Relaxed structures from a DFT study of Ta at the Σ5 (210)[001] symmetric tilt grain boundary in fcc Cu

They can include metastable forms and reference structures, such as a clean host or a free molecule. Learned potentials proposed many of the starting structures, and made any amorphous part.

A periodic cell (Cu179Ta), relaxed in r2SCAN with the first 30 atoms held:
180
Lattice="10.727 0 0 3.5757 7.9954 0 0 0 24.6857" pbc="T T T"
Cu 2.682 3.903 0
Cu 6.257 3.903 0
Cu 9.833 3.903 0
Cu 4.47 7.901 0
Cu 8.045 7.901 0
Cu 11.621 7.901 0
Cu 4.47 2.358 1.133
Cu 8.045 2.358 1.133
Cu 11.621 2.358 1.133
Cu 6.257 6.355 1.133
Cu 9.833 6.355 1.133
Cu 13.409 6.355 1.133
Cu 2.682 0.771 1.672
Cu 6.257 0.771 1.672
Cu 9.833 0.771 1.672
Cu 4.47 4.769 1.672
Cu 8.045 4.769 1.672
Cu 11.621 4.769 1.672
Cu 2.682 0.771 23.013
Cu 6.257 0.771 23.013
Cu 9.833 0.771 23.013
Cu 4.47 4.769 23.013
Cu 8.045 4.769 23.013
Cu 11.621 4.769 23.013
Cu 4.47 2.358 23.553
Cu 8.045 2.358 23.553
Cu 11.621 2.358 23.553
Cu 6.257 6.355 23.553
Cu 9.833 6.355 23.553
Cu 13.409 6.355 23.553
Cu 2.681 3.187 2.56
Cu 6.26 3.188 2.561
Cu 9.833 3.186 2.563
Cu 4.467 7.181 2.56
Cu 8.046 7.185 2.563
Cu 11.622 7.182 2.56
Cu 0.89 1.532 3.396
Cu 4.472 1.538 3.395
Cu 8.048 1.535 3.397
Cu 2.679 5.528 3.4
Cu 6.261 5.531 3.402
Cu 9.832 5.531 3.399
Cu 6.252 7.935 4.146
Cu 9.841 7.935 4.149
Cu 4.469 3.939 4.154
Cu 8.049 3.938 4.159
Cu 11.617 3.936 4.156
Cu 13.406 7.932 4.151
Cu 2.675 2.33 4.954
Cu 6.264 2.33 4.959
Cu 9.833 2.325 4.967
Cu 4.465 6.32 4.961
Cu 8.05 6.326 4.966
Cu 11.62 6.318 4.963
Cu 4.471 0.714 5.747
Cu 0.884 0.71 5.768
Cu 8.052 0.708 5.774
Cu 2.675 4.7 5.782
Cu 6.263 4.702 5.776
Cu 9.835 4.699 5.785
Cu 4.47 3.103 6.547
Cu 6.25 7.091 6.533
Cu 9.844 7.092 6.545
Cu 13.405 7.089 6.548
Cu 8.056 3.092 6.566
Cu 11.608 3.093 6.567
Cu 2.68 1.488 7.33
Cu 6.262 1.487 7.34
Cu 9.827 1.477 7.374
Cu 4.473 5.468 7.361
Cu 8.053 5.463 7.362
Cu 11.609 5.468 7.374
Cu 8.045 7.86 8.106
Cu 9.83 3.848 8.24
Cu 2.663 3.857 8.186
Cu 6.279 3.861 8.184
Cu 4.47 7.873 8.153
Cu 11.618 7.862 8.179
Cu 4.472 2.297 8.906
Cu 6.269 6.27 8.9
Cu 9.82 6.272 8.92
Cu 13.411 6.257 8.9
Cu 8.054 2.271 8.967
Cu 11.609 2.274 8.962
Cu 2.741 0.629 9.682
Cu 6.189 0.622 9.698
Cu 9.835 0.598 9.772
Cu 4.485 4.618 9.758
Cu 8.053 4.631 9.798
Cu 11.597 4.622 9.81
Cu 4.493 7.028 10.595
Cu 11.618 6.999 10.645
Cu 8.026 7.092 10.63
Cu 2.664 3.093 10.702
Cu 6.285 3.088 10.718
Ta 9.82 2.942 11.079
Cu 1.054 1.327 11.161
Cu 7.89 1.296 11.162
Cu 4.46 1.52 11.178
Cu 2.723 5.504 11.182
Cu 6.25 5.521 11.197
Cu 9.8 5.544 11.216
Cu 2.755 0.007 12.345
Cu 6.155 0.026 12.347
Cu 9.85 0.14 12.307
Cu 4.475 4.067 12.342
Cu 7.958 4.229 12.429
Cu 11.695 4.254 12.412
Cu 4.456 1.701 13.448
Cu 0.855 1.828 13.368
Cu 8.085 1.816 13.367
Cu 6.194 5.73 13.479
Cu 2.736 5.769 13.451
Cu 9.831 5.755 13.485
Cu 2.697 3.33 14.032
Cu 6.229 3.305 14.042
Cu 9.834 3.38 13.997
Cu 11.639 7.345 13.977
Cu 4.467 7.38 14.017
Cu 8.02 7.293 14.083
Cu 2.652 0.899 14.876
Cu 6.281 0.873 14.858
Cu 9.829 0.908 14.866
Cu 4.457 4.876 14.922
Cu 8.018 4.884 14.923
Cu 11.648 4.907 14.909
Cu 4.465 2.491 15.73
Cu 8.044 2.504 15.706
Cu 11.615 2.517 15.708
Cu 9.841 6.509 15.749
Cu 13.416 6.523 15.731
Cu 6.231 6.513 15.753
Cu 0.882 0.097 16.49
Cu 4.463 0.084 16.496
Cu 8.053 0.086 16.476
Cu 2.681 4.076 16.503
Cu 6.247 4.073 16.506
Cu 9.833 4.083 16.487
Cu 2.673 1.669 17.298
Cu 6.261 1.661 17.287
Cu 9.83 1.677 17.289
Cu 4.46 5.671 17.316
Cu 8.041 5.673 17.31
Cu 11.627 5.669 17.309
Cu 4.468 3.254 18.119
Cu 8.044 3.26 18.108
Cu 11.617 3.261 18.114
Cu 6.249 7.265 18.127
Cu 9.838 7.262 18.121
Cu 13.405 7.264 18.121
Cu 4.47 0.849 18.894
Cu 8.046 0.849 18.89
Cu 0.888 0.85 18.895
Cu 2.68 4.843 18.902
Cu 6.255 4.846 18.898
Cu 9.832 4.846 18.896
Cu 2.678 2.438 19.711
Cu 6.259 2.437 19.706
Cu 9.831 2.44 19.707
Cu 4.466 6.439 19.718
Cu 8.045 6.441 19.711
Cu 11.621 6.438 19.716
Cu 2.681 0.031 20.529
Cu 6.258 0.029 20.526
Cu 9.83 0.029 20.527
Cu 4.47 4.023 20.526
Cu 8.045 4.025 20.521
Cu 11.618 4.024 20.524
Cu 0.891 1.597 21.278
Cu 4.471 1.597 21.278
Cu 8.045 1.597 21.277
Cu 2.681 5.593 21.28
Cu 6.258 5.596 21.277
Cu 9.831 5.596 21.278
Cu 2.681 3.222 22.123
Cu 6.259 3.222 22.12
Cu 9.832 3.223 22.122
Cu 4.469 7.221 22.125
Cu 8.045 7.22 22.124
Cu 11.621 7.221 22.126

A periodic cell (Cu179Ta), relaxed in r2SCAN with the first 30 atoms held:
180
Lattice="10.727 0 0 3.5757 7.9954 0 0 0 24.6857" pbc="T T T"
Cu 2.682 3.903 0
Cu 6.257 3.903 0
Cu 9.833 3.903 0
Cu 4.47 7.901 0
Cu 8.045 7.901 0
Cu 11.621 7.901 0
Cu 4.47 2.358 1.133
Cu 8.045 2.358 1.133
Cu 11.621 2.358 1.133
Cu 6.257 6.355 1.133
Cu 9.833 6.355 1.133
Cu 13.409 6.355 1.133
Cu 2.682 0.771 1.672
Cu 6.257 0.771 1.672
Cu 9.833 0.771 1.672
Cu 4.47 4.769 1.672
Cu 8.045 4.769 1.672
Cu 11.621 4.769 1.672
Cu 2.682 0.771 23.013
Cu 6.257 0.771 23.013
Cu 9.833 0.771 23.013
Cu 4.47 4.769 23.013
Cu 8.045 4.769 23.013
Cu 11.621 4.769 23.013
Cu 4.47 2.358 23.553
Cu 8.045 2.358 23.553
Cu 11.621 2.358 23.553
Cu 6.257 6.355 23.553
Cu 9.833 6.355 23.553
Cu 13.409 6.355 23.553
Cu 2.682 3.205 2.554
Cu 6.258 3.204 2.555
Cu 9.833 3.205 2.557
Cu 4.47 7.199 2.557
Cu 8.046 7.201 2.558
Cu 11.622 7.201 2.556
Cu 0.893 1.561 3.395
Cu 4.471 1.563 3.397
Cu 8.045 1.564 3.397
Cu 2.681 5.56 3.399
Cu 6.256 5.561 3.401
Cu 9.835 5.562 3.399
Cu 4.47 3.978 4.149
Cu 8.043 3.979 4.147
Cu 11.621 3.977 4.149
Cu 6.256 7.975 4.148
Cu 9.835 7.975 4.148
Cu 13.408 7.975 4.148
Cu 2.681 2.378 4.948
Cu 6.258 2.382 4.957
Cu 9.832 2.378 4.956
Cu 4.466 6.375 4.96
Cu 8.045 6.375 4.96
Cu 11.623 6.374 4.959
Cu 0.889 0.772 5.766
Cu 4.472 0.774 5.764
Cu 8.046 0.772 5.767
Cu 2.686 4.763 5.774
Cu 6.254 4.77 5.776
Cu 9.831 4.765 5.77
Cu 4.468 3.168 6.548
Cu 8.044 3.176 6.545
Cu 11.622 3.168 6.546
Cu 6.256 7.171 6.545
Cu 9.836 7.167 6.542
Cu 13.405 7.164 6.547
Cu 2.68 1.57 7.342
Cu 6.265 1.57 7.354
Cu 9.826 1.57 7.352
Cu 11.622 5.549 7.351
Cu 4.465 5.56 7.368
Cu 8.045 5.566 7.36
Cu 4.455 7.967 8.149
Cu 8.054 7.969 8.148
Cu 2.678 3.953 8.187
Cu 6.257 3.968 8.171
Cu 9.835 3.962 8.169
Cu 11.623 7.955 8.158
Cu 4.476 2.381 8.923
Cu 8.047 2.386 8.927
Cu 11.611 2.381 8.925
Cu 6.248 6.389 8.917
Cu 9.858 6.37 8.913
Cu 13.388 6.361 8.919
Cu 6.282 0.739 9.744
Cu 9.806 0.742 9.747
Cu 2.68 0.767 9.734
Cu 4.465 4.724 9.777
Cu 11.62 4.729 9.784
Cu 8.046 4.766 9.751
Cu 6.291 3.193 10.621
Cu 9.798 3.196 10.641
Cu 4.433 7.17 10.579
Cu 8.075 7.183 10.582
Cu 2.68 3.148 10.723
Cu 11.624 7.169 10.672
Cu 0.836 1.598 11.192
Cu 4.527 1.604 11.193
Cu 8.043 1.584 11.21
Cu 2.686 5.57 11.206
Cu 6.259 5.609 11.198
Cu 9.823 5.592 11.206
Cu 6.237 0.021 12.341
Cu 9.853 0.015 12.342
Ta 2.674 0.085 12.343
Cu 4.515 4.024 12.343
Cu 8.031 4.038 12.342
Cu 11.584 4.04 12.342
Cu 0.835 1.599 13.494
Cu 4.522 1.605 13.495
Cu 8.041 1.586 13.476
Cu 2.684 5.572 13.477
Cu 6.256 5.609 13.486
Cu 9.824 5.593 13.479
Cu 2.679 3.151 13.966
Cu 9.798 3.197 14.043
Cu 11.623 7.171 14.011
Cu 6.288 3.192 14.064
Cu 4.43 7.173 14.104
Cu 8.074 7.181 14.101
Cu 6.28 0.74 14.941
Cu 9.805 0.744 14.938
Cu 4.462 4.726 14.91
Cu 11.62 4.731 14.901
Cu 8.045 4.766 14.933
Cu 2.679 0.767 14.954
Cu 4.474 2.384 15.764
Cu 8.044 2.388 15.757
Cu 11.609 2.384 15.76
Cu 6.248 6.389 15.769
Cu 9.857 6.372 15.773
Cu 13.386 6.363 15.765
Cu 2.676 3.954 16.5
Cu 6.256 3.968 16.514
Cu 9.834 3.963 16.514
Cu 4.453 7.969 16.535
Cu 8.053 7.97 16.536
Cu 11.622 7.956 16.526
Cu 2.679 1.571 17.343
Cu 6.263 1.571 17.331
Cu 9.824 1.572 17.333
Cu 11.621 5.55 17.334
Cu 4.464 5.562 17.317
Cu 8.045 5.567 17.325
Cu 4.467 3.17 18.137
Cu 8.044 3.177 18.14
Cu 11.621 3.169 18.141
Cu 6.254 7.173 18.139
Cu 9.835 7.169 18.143
Cu 13.404 7.165 18.139
Cu 0.889 0.772 18.919
Cu 4.471 0.774 18.92
Cu 8.045 0.772 18.918
Cu 2.686 4.763 18.912
Cu 6.253 4.772 18.909
Cu 9.83 4.766 18.915
Cu 2.68 2.379 19.737
Cu 6.258 2.382 19.727
Cu 9.831 2.378 19.73
Cu 4.466 6.375 19.724
Cu 8.045 6.375 19.725
Cu 11.621 6.373 19.726
Cu 4.471 3.978 20.537
Cu 8.043 3.979 20.538
Cu 11.62 3.977 20.537
Cu 6.257 7.975 20.537
Cu 9.833 7.976 20.537
Cu 13.408 7.974 20.538
Cu 0.893 1.561 21.29
Cu 4.472 1.563 21.288
Cu 8.044 1.563 21.289
Cu 2.681 5.559 21.287
Cu 6.257 5.561 21.285
Cu 9.834 5.562 21.286
Cu 2.682 3.205 22.131
Cu 6.257 3.204 22.129
Cu 9.832 3.204 22.129
Cu 4.469 7.2 22.128
Cu 8.044 7.201 22.128
Cu 11.621 7.2 22.129

A periodic cell (Cu180Ta), relaxed in r2SCAN with the first 30 atoms held:
181
Lattice="10.727 0 0 3.5757 7.9954 0 0 0 24.6857" pbc="T T T"
Cu 2.682 3.903 0
Cu 6.257 3.903 0
Cu 9.833 3.903 0
Cu 4.47 7.901 0
Cu 8.045 7.901 0
Cu 11.621 7.901 0
Cu 4.47 2.358 1.133
Cu 8.045 2.358 1.133
Cu 11.621 2.358 1.133
Cu 6.257 6.355 1.133
Cu 9.833 6.355 1.133
Cu 13.409 6.355 1.133
Cu 2.682 0.771 1.672
Cu 6.257 0.771 1.672
Cu 9.833 0.771 1.672
Cu 4.47 4.769 1.672
Cu 8.045 4.769 1.672
Cu 11.621 4.769 1.672
Cu 2.682 0.771 23.013
Cu 6.257 0.771 23.013
Cu 9.833 0.771 23.013
Cu 4.47 4.769 23.013
Cu 8.045 4.769 23.013
Cu 11.621 4.769 23.013
Cu 4.47 2.358 23.553
Cu 8.045 2.358 23.553
Cu 11.621 2.358 23.553
Cu 6.257 6.355 23.553
Cu 9.833 6.355 23.553
Cu 13.409 6.355 23.553
Cu 2.681 3.204 2.547
Cu 6.258 3.202 2.545
Cu 9.835 3.202 2.544
Cu 4.471 7.199 2.543
Cu 8.045 7.198 2.546
Cu 11.621 7.197 2.549
Cu 0.896 1.559 3.385
Cu 4.466 1.559 3.384
Cu 8.046 1.559 3.374
Cu 6.258 5.55 3.385
Cu 2.683 5.555 3.391
Cu 9.833 5.55 3.39
Cu 4.468 3.968 4.133
Cu 8.048 3.963 4.137
Cu 11.62 3.972 4.138
Cu 6.255 7.966 4.125
Cu 9.827 7.966 4.123
Cu 13.417 7.967 4.125
Cu 2.679 2.372 4.938
Cu 6.254 2.365 4.931
Cu 9.839 2.371 4.934
Cu 4.478 6.363 4.934
Cu 8.038 6.357 4.932
Cu 11.619 6.365 4.94
Cu 0.902 0.763 5.744
Cu 4.455 0.754 5.734
Cu 8.051 0.765 5.701
Cu 6.259 4.74 5.743
Cu 2.685 4.76 5.753
Cu 9.827 4.751 5.758
Cu 8.043 3.135 6.531
Cu 4.468 3.15 6.519
Cu 11.624 3.165 6.531
Cu 6.258 7.149 6.513
Cu 9.812 7.148 6.496
Cu 13.43 7.151 6.501
Cu 6.24 1.539 7.301
Cu 2.681 1.557 7.33
Cu 9.85 1.553 7.322
Cu 4.501 5.533 7.323
Cu 8.019 5.528 7.317
Cu 11.616 5.555 7.336
Cu 11.617 7.97 8.002
Cu 6.262 3.914 8.143
Cu 9.813 3.933 8.141
Cu 2.696 3.952 8.131
Cu 4.496 7.942 8.126
Cu 8.025 7.938 8.119
Cu 4.483 2.349 8.891
Cu 8.022 2.31 8.908
Cu 11.624 2.367 8.903
Cu 6.268 6.342 8.908
Cu 9.763 6.341 8.854
Cu 13.469 6.342 8.852
Cu 2.69 0.737 9.716
Cu 6.208 0.73 9.715
Cu 9.872 0.715 9.704
Cu 4.513 4.696 9.733
Cu 8.01 4.686 9.729
Cu 11.611 4.719 9.718
Cu 11.612 7.18 10.209
Cu 9.786 3.104 10.574
Cu 2.711 3.16 10.558
Cu 4.526 7.143 10.58
Cu 8.002 7.162 10.602
Cu 6.272 3.112 10.68
Cu 8.05 1.449 11.196
Cu 0.925 1.544 11.184
Cu 4.431 1.57 11.2
Cu 6.27 5.532 11.207
Cu 9.752 5.542 11.158
Cu 2.751 5.571 11.16
Cu 9.966 0.034 12.341
Cu 6.129 0.07 12.342
Cu 8.078 3.929 12.342
Ta 11.612 3.943 12.345
Cu 4.445 3.983 12.342
Cu 11.607 6.536 12.343
Cu 6.252 7.969 12.342
Cu 8.049 1.449 13.488
Cu 0.921 1.541 13.498
Cu 4.432 1.57 13.485
Cu 6.269 5.531 13.478
Cu 9.751 5.542 13.528
Cu 2.746 5.569 13.532
Cu 6.271 3.112 14.005
Cu 9.782 3.106 14.11
Cu 2.709 3.155 14.129
Cu 4.523 7.14 14.104
Cu 8.001 7.162 14.081
Cu 11.612 7.18 14.477
Cu 2.688 0.736 14.967
Cu 6.209 0.73 14.969
Cu 9.87 0.715 14.982
Cu 4.511 4.696 14.952
Cu 8.008 4.686 14.958
Cu 11.609 4.718 14.97
Cu 4.483 2.349 15.795
Cu 8.02 2.31 15.777
Cu 11.623 2.365 15.782
Cu 6.266 6.343 15.777
Cu 9.762 6.341 15.831
Cu 13.468 6.343 15.836
Cu 6.261 3.912 16.541
Cu 9.81 3.932 16.545
Cu 2.695 3.951 16.553
Cu 4.496 7.94 16.558
Cu 8.024 7.938 16.564
Cu 11.615 7.969 16.684
Cu 6.239 1.538 17.384
Cu 2.68 1.557 17.355
Cu 9.849 1.553 17.363
Cu 4.5 5.533 17.363
Cu 8.017 5.528 17.368
Cu 11.615 5.554 17.35
Cu 8.042 3.134 18.156
Cu 4.467 3.151 18.166
Cu 11.623 3.166 18.153
Cu 6.258 7.15 18.172
Cu 9.81 7.148 18.191
Cu 13.429 7.152 18.185
Cu 0.901 0.763 18.941
Cu 6.259 4.738 18.942
Cu 2.683 4.759 18.931
Cu 9.828 4.75 18.927
Cu 4.454 0.754 18.95
Cu 8.051 0.763 18.986
Cu 2.679 2.371 19.746
Cu 9.839 2.369 19.749
Cu 11.619 6.366 19.746
Cu 6.252 2.363 19.755
Cu 4.478 6.362 19.75
Cu 8.038 6.356 19.755
Cu 8.048 3.961 20.55
Cu 11.622 3.972 20.547
Cu 4.465 3.968 20.552
Cu 6.255 7.965 20.56
Cu 9.826 7.965 20.563
Cu 13.418 7.967 20.562
Cu 0.897 1.559 21.3
Cu 4.465 1.558 21.302
Cu 8.046 1.558 21.312
Cu 6.257 5.548 21.301
Cu 2.683 5.555 21.295
Cu 9.834 5.55 21.296
Cu 2.679 3.204 22.139
Cu 6.257 3.2 22.14
Cu 9.835 3.202 22.139
Cu 4.47 7.197 22.141
Cu 8.044 7.198 22.14
Cu 11.621 7.197 22.137

A periodic cell (Cu179Ta), relaxed in r2SCAN with the first 30 atoms held:
180
Lattice="10.727 0 0 3.5757 7.9954 0 0 0 24.6857" pbc="T T T"
Cu 2.682 3.903 0
Cu 6.257 3.903 0
Cu 9.833 3.903 0
Cu 4.47 7.901 0
Cu 8.045 7.901 0
Cu 11.621 7.901 0
Cu 4.47 2.358 1.133
Cu 8.045 2.358 1.133
Cu 11.621 2.358 1.133
Cu 6.257 6.355 1.133
Cu 9.833 6.355 1.133
Cu 13.409 6.355 1.133
Cu 2.682 0.771 1.672
Cu 6.257 0.771 1.672
Cu 9.833 0.771 1.672
Cu 4.47 4.769 1.672
Cu 8.045 4.769 1.672
Cu 11.621 4.769 1.672
Cu 2.682 0.771 23.013
Cu 6.257 0.771 23.013
Cu 9.833 0.771 23.013
Cu 4.47 4.769 23.013
Cu 8.045 4.769 23.013
Cu 11.621 4.769 23.013
Cu 4.47 2.358 23.553
Cu 8.045 2.358 23.553
Cu 11.621 2.358 23.553
Cu 6.257 6.355 23.553
Cu 9.833 6.355 23.553
Cu 13.409 6.355 23.553
Cu 2.681 3.206 2.55
Cu 6.257 3.207 2.557
Cu 9.834 3.204 2.557
Cu 4.469 7.203 2.558
Cu 8.045 7.199 2.559
Cu 11.622 7.202 2.556
Cu 0.892 1.563 3.399
Cu 4.47 1.564 3.396
Cu 8.045 1.565 3.396
Cu 2.688 5.559 3.399
Cu 6.252 5.563 3.401
Cu 9.831 5.56 3.396
Cu 8.043 3.983 4.146
Cu 9.834 7.976 4.146
Cu 4.467 3.975 4.153
Cu 11.622 3.979 4.151
Cu 6.257 7.977 4.154
Cu 13.406 7.975 4.151
Cu 2.68 2.381 4.947
Cu 11.622 6.372 4.948
Cu 6.258 2.381 4.957
Cu 9.831 2.382 4.955
Cu 4.467 6.376 4.967
Cu 8.043 6.379 4.96
Cu 0.885 0.775 5.769
Cu 4.473 0.775 5.767
Cu 8.046 0.778 5.767
Cu 2.678 4.764 5.78
Cu 6.254 4.774 5.773
Cu 9.836 4.769 5.766
Cu 8.045 3.178 6.542
Cu 9.854 7.165 6.535
Cu 13.392 7.163 6.541
Cu 4.47 3.174 6.551
Cu 11.618 3.172 6.551
Cu 6.248 7.178 6.553
Cu 2.683 1.577 7.35
Cu 8.054 5.582 7.346
Cu 6.262 1.57 7.352
Cu 9.823 1.574 7.356
Cu 4.451 5.555 7.37
Cu 11.624 5.566 7.364
Cu 2.679 3.954 8.197
Cu 6.274 3.977 8.155
Cu 9.817 3.99 8.155
Cu 4.434 7.954 8.162
Cu 8.078 7.959 8.16
Cu 11.619 7.977 8.166
Cu 4.508 2.429 8.948
Cu 8.043 2.414 8.928
Cu 11.582 2.403 8.938
Cu 6.25 6.351 8.903
Cu 9.846 6.393 8.941
Cu 13.393 6.386 8.943
Cu 6.27 0.783 9.764
Cu 9.807 0.767 9.773
Cu 4.454 4.782 9.803
Cu 8.058 4.805 9.772
Cu 11.616 4.752 9.758
Ta 2.688 0.753 9.864
Cu 9.794 3.231 10.629
Cu 6.296 3.284 10.644
Cu 11.605 7.219 10.646
Cu 2.678 3.223 10.733
Cu 4.38 7.185 10.74
Cu 8.142 7.202 10.751
Cu 8.03 1.636 11.221
Cu 2.602 5.614 11.238
Cu 9.891 5.589 11.234
Cu 6.267 5.705 11.207
Cu 0.781 1.662 11.278
Cu 4.59 1.693 11.281
Cu 4.48 4.099 12.348
Cu 8.049 4.062 12.345
Cu 6.299 0.05 12.386
Cu 2.682 0.054 12.42
Cu 9.786 0.058 12.382
Cu 11.602 4.024 12.378
Cu 0.905 1.565 13.531
Cu 4.454 1.561 13.528
Cu 8.044 1.589 13.491
Cu 2.674 5.578 13.498
Cu 6.263 5.57 13.481
Cu 9.832 5.576 13.496
Cu 2.687 3.168 14.03
Cu 6.249 3.163 14.006
Cu 9.831 3.159 14.029
Cu 4.463 7.155 14.048
Cu 8.051 7.155 14.05
Cu 11.617 7.166 14.056
Cu 6.262 0.743 14.933
Cu 9.824 0.735 14.933
Cu 4.471 4.728 14.916
Cu 8.042 4.724 14.918
Cu 11.618 4.725 14.927
Cu 2.679 0.732 14.967
Cu 4.471 2.38 15.775
Cu 8.04 2.376 15.763
Cu 11.618 2.376 15.78
Cu 6.255 6.367 15.755
Cu 9.835 6.372 15.764
Cu 13.404 6.371 15.765
Cu 2.682 3.957 16.514
Cu 6.257 3.956 16.511
Cu 9.827 3.958 16.514
Cu 4.461 7.953 16.524
Cu 8.052 7.954 16.52
Cu 11.619 7.957 16.526
Cu 2.683 1.564 17.341
Cu 6.257 1.561 17.334
Cu 9.828 1.563 17.331
Cu 4.469 5.555 17.324
Cu 8.044 5.558 17.323
Cu 11.619 5.556 17.327
Cu 4.471 3.169 18.144
Cu 8.043 3.168 18.139
Cu 11.618 3.17 18.143
Cu 6.257 7.164 18.134
Cu 9.833 7.162 18.142
Cu 13.407 7.164 18.142
Cu 0.892 0.768 18.916
Cu 4.469 0.766 18.916
Cu 8.045 0.767 18.918
Cu 2.681 4.764 18.913
Cu 6.257 4.764 18.912
Cu 9.83 4.765 18.913
Cu 2.681 2.377 19.731
Cu 6.259 2.375 19.729
Cu 9.831 2.376 19.728
Cu 4.471 6.372 19.725
Cu 8.044 6.372 19.726
Cu 11.62 6.37 19.728
Cu 4.471 3.976 20.537
Cu 8.045 3.976 20.537
Cu 11.62 3.975 20.539
Cu 6.258 7.973 20.535
Cu 9.832 7.973 20.536
Cu 13.408 7.973 20.538
Cu 0.894 1.56 21.288
Cu 4.47 1.56 21.288
Cu 8.045 1.559 21.29
Cu 2.683 5.557 21.288
Cu 6.258 5.559 21.287
Cu 9.832 5.557 21.288
Cu 2.683 3.202 22.129
Cu 6.258 3.203 22.128
Cu 9.832 3.2 22.128
Cu 4.47 7.2 22.127
Cu 8.045 7.199 22.128
Cu 11.621 7.199 22.128

A periodic cell (Cu179Ta), relaxed in r2SCAN with the first 30 atoms held:
180
Lattice="10.727 0 0 3.5757 7.9954 0 0 0 24.6857" pbc="T T T"
Cu 2.682 3.903 0
Cu 6.257 3.903 0
Cu 9.833 3.903 0
Cu 4.47 7.901 0
Cu 8.045 7.901 0
Cu 11.621 7.901 0
Cu 4.47 2.358 1.133
Cu 8.045 2.358 1.133
Cu 11.621 2.358 1.133
Cu 6.257 6.355 1.133
Cu 9.833 6.355 1.133
Cu 13.409 6.355 1.133
Cu 2.682 0.771 1.672
Cu 6.257 0.771 1.672
Cu 9.833 0.771 1.672
Cu 4.47 4.769 1.672
Cu 8.045 4.769 1.672
Cu 11.621 4.769 1.672
Cu 2.682 0.771 23.013
Cu 6.257 0.771 23.013
Cu 9.833 0.771 23.013
Cu 4.47 4.769 23.013
Cu 8.045 4.769 23.013
Cu 11.621 4.769 23.013
Cu 4.47 2.358 23.553
Cu 8.045 2.358 23.553
Cu 11.621 2.358 23.553
Cu 6.257 6.355 23.553
Cu 9.833 6.355 23.553
Cu 13.409 6.355 23.553
Cu 2.686 3.199 2.555
Cu 6.257 3.2 2.554
Cu 9.829 3.196 2.557
Cu 4.469 7.199 2.561
Cu 8.04 7.195 2.553
Cu 11.627 7.192 2.556
Cu 0.894 1.556 3.4
Cu 4.473 1.555 3.396
Cu 8.041 1.551 3.398
Cu 2.686 5.554 3.398
Cu 6.256 5.559 3.398
Cu 9.829 5.553 3.396
Cu 4.476 3.97 4.148
Cu 8.038 3.968 4.143
Cu 11.621 3.975 4.121
Cu 9.832 7.954 4.133
Cu 6.257 7.97 4.154
Cu 13.41 7.964 4.158
Cu 2.692 2.371 4.949
Cu 9.818 2.366 4.949
Cu 6.26 2.367 4.96
Cu 4.474 6.369 4.964
Cu 8.044 6.361 4.958
Cu 11.617 6.357 4.963
Cu 4.501 0.747 5.756
Cu 8.017 0.74 5.762
Cu 0.888 0.767 5.781
Cu 2.69 4.764 5.761
Cu 6.262 4.756 5.773
Cu 9.82 4.758 5.759
Cu 4.485 3.15 6.545
Cu 8.031 3.155 6.549
Cu 11.62 3.177 6.495
Cu 6.267 7.166 6.542
Cu 9.831 7.149 6.561
Cu 13.399 7.143 6.554
Cu 2.725 1.542 7.331
Cu 9.788 1.533 7.334
Cu 6.257 1.552 7.381
Cu 4.5 5.546 7.35
Cu 11.612 5.543 7.372
Cu 8.024 5.567 7.36
Cu 6.26 3.949 8.189
Cu 2.725 3.999 8.154
Cu 9.785 3.996 8.154
Cu 4.474 7.904 8.167
Cu 8.047 7.949 8.187
Cu 11.61 7.941 8.192
Cu 4.454 2.377 8.947
Cu 8.059 2.373 8.948
Cu 6.267 6.357 8.944
Cu 13.411 6.372 8.939
Ta 11.62 2.377 8.956
Cu 9.818 6.386 8.955
Cu 2.709 0.703 9.812
Cu 6.252 0.749 9.79
Cu 9.804 0.695 9.815
Cu 4.468 4.739 9.791
Cu 8.044 4.739 9.791
Cu 11.617 4.811 9.793
Cu 2.685 3.19 10.731
Cu 6.252 3.182 10.67
Cu 9.826 3.177 10.729
Cu 4.48 7.158 10.67
Cu 8.06 7.165 10.701
Cu 11.588 7.188 10.719
Cu 4.474 1.598 11.229
Cu 8.03 1.61 11.232
Cu 2.683 5.609 11.225
Cu 6.261 5.585 11.226
Cu 9.82 5.572 11.235
Cu 0.894 1.521 11.307
Cu 2.696 0.043 12.378
Cu 9.818 0.043 12.376
Cu 6.247 0.058 12.365
Cu 11.624 4.039 12.372
Cu 4.487 4.072 12.372
Cu 8.015 4.057 12.378
Cu 4.474 1.614 13.495
Cu 8.032 1.607 13.497
Cu 2.68 5.605 13.49
Cu 6.254 5.624 13.495
Cu 9.829 5.6 13.495
Cu 0.892 1.614 13.556
Cu 2.692 3.2 14.039
Cu 9.818 3.195 14.041
Cu 4.463 7.201 14.034
Cu 8.053 7.198 14.042
Cu 11.61 7.189 14.032
Cu 6.252 3.204 14.051
Cu 2.692 0.765 14.931
Cu 6.255 0.764 14.929
Cu 9.817 0.76 14.929
Cu 4.47 4.769 14.927
Cu 8.036 4.766 14.926
Cu 11.62 4.754 14.917
Cu 4.47 2.403 15.769
Cu 8.039 2.403 15.768
Cu 11.619 2.412 15.789
Cu 6.256 6.402 15.767
Cu 9.831 6.397 15.762
Cu 13.406 6.397 15.761
Cu 2.684 3.982 16.52
Cu 6.254 3.983 16.523
Cu 9.826 3.984 16.516
Cu 4.467 7.981 16.516
Cu 8.046 7.978 16.521
Cu 11.617 7.974 16.517
Cu 2.682 1.582 17.331
Cu 6.257 1.581 17.33
Cu 9.829 1.581 17.327
Cu 4.468 5.582 17.329
Cu 8.043 5.58 17.329
Cu 11.62 5.575 17.322
Cu 4.47 3.187 18.144
Cu 8.044 3.187 18.143
Cu 11.618 3.189 18.146
Cu 6.257 7.184 18.143
Cu 9.832 7.181 18.14
Cu 13.406 7.182 18.139
Cu 0.893 0.784 18.914
Cu 4.47 0.784 18.915
Cu 8.044 0.782 18.914
Cu 2.682 4.783 18.914
Cu 6.257 4.782 18.916
Cu 9.831 4.78 18.915
Cu 2.681 2.388 19.728
Cu 6.256 2.388 19.728
Cu 9.832 2.388 19.728
Cu 4.469 6.387 19.728
Cu 8.046 6.386 19.728
Cu 11.619 6.383 19.725
Cu 4.469 3.987 20.538
Cu 8.045 3.986 20.539
Cu 11.621 3.986 20.538
Cu 6.258 7.985 20.537
Cu 9.832 7.984 20.536
Cu 13.408 7.983 20.536
Cu 0.893 1.568 21.288
Cu 4.469 1.569 21.288
Cu 8.046 1.568 21.287
Cu 2.681 5.566 21.286
Cu 6.258 5.566 21.288
Cu 9.833 5.565 21.287
Cu 2.681 3.208 22.13
Cu 6.258 3.207 22.129
Cu 9.833 3.207 22.129
Cu 4.47 7.205 22.128
Cu 8.046 7.204 22.128
Cu 11.62 7.203 22.126
